Relaxed surfaces of CuGe12Si16P3 (P1)

Miller indices refer to the conventional cell with roughly a = 6.8 Å, b = 10.3 Å, c = 10.4 Å, alpha = 81.7°, beta = 83.8°, gamma = 70.9°. A slab's termination, or an adsorbate's site, needn't be the most stable one. Unless it was free, the lattice is the bulk crystal's, which may come from another functional.

A (010) slab (2 Cu, 24 Ge, 6 P and 32 Si atoms), relaxed in r2SCAN with the first 36 atoms held:
64
Lattice="6.7186 0 0 -1.1155 10.2133 0 0 0 33.0397" pbc="T T F"
Si -0.066 6.818 11.287
Ge 1.011 4.691 11.5
Si 3.237 8.641 11.963
Ge 4.405 6.545 12.081
Ge 1.002 0.195 12.584
Si 1.016 8.301 12.746
Ge 4.316 2.083 13.141
P 4.351 10.147 13.368
Si 1.01 3.924 13.763
Si 2.063 1.844 13.953
Ge 4.33 5.795 14.402
Si 5.508 3.693 14.501
Si 1.085 7.685 15.001
Si 2.041 5.561 15.083
P 4.311 9.41 15.542
Si 5.567 7.452 15.648
Ge 2.258 0.934 16.132
Cu 2.253 9.105 16.327
Si 5.446 2.954 16.713
Ge -0.086 0.868 16.766
Si 2.118 4.917 17.333
Ge 3.177 2.788 17.42
Si 5.466 6.743 17.939
Ge -0.137 4.583 18.075
P 2.115 8.46 18.475
Si 3.23 6.477 18.712
Ge 6.598 0.071 19.094
Si -0.018 8.232 19.328
Ge 3.208 1.973 19.707
Ge 3.169 10.001 19.894
Si -0.115 3.814 20.361
Si 0.971 1.711 20.476
Si 3.286 5.699 20.93
Ge 4.364 3.571 21.143
Si -0.128 7.522 21.606
Ge 1.039 5.426 21.724
Ge 3.915 2.129 7.072
Si 2.184 3.745 7.619
Ge -0.349 3.649 7.676
Si 2.13 7.991 8.107
Si 5.522 5.825 8.189
Ge 3.138 5.807 8.439
P 5.432 9.568 8.78
Si -0.044 7.663 9.06
Ge 3.314 1.215 9.411
Si 3.339 9.296 9.684
Ge -0.142 3.047 10.102
Ge 0.957 0.858 10.195
Si 3.267 4.916 10.744
Si 4.331 2.813 10.867
Ge 3.227 9.346 22.177
Si 4.365 7.235 22.329
Ge 0.961 1.041 22.855
P 0.989 9.103 22.881
Si 4.226 2.768 23.49
Si 5.371 0.652 23.706
Ge 1.093 4.604 24.112
Si 5.451 4.616 24.291
Si 2.116 2.419 24.523
Si 4.268 6.628 24.599
P 1.3 8.471 25.026
Cu 5.753 8.246 25.299
Si 2.095 6.36 25.482
Ge 3.63 9.444 25.744
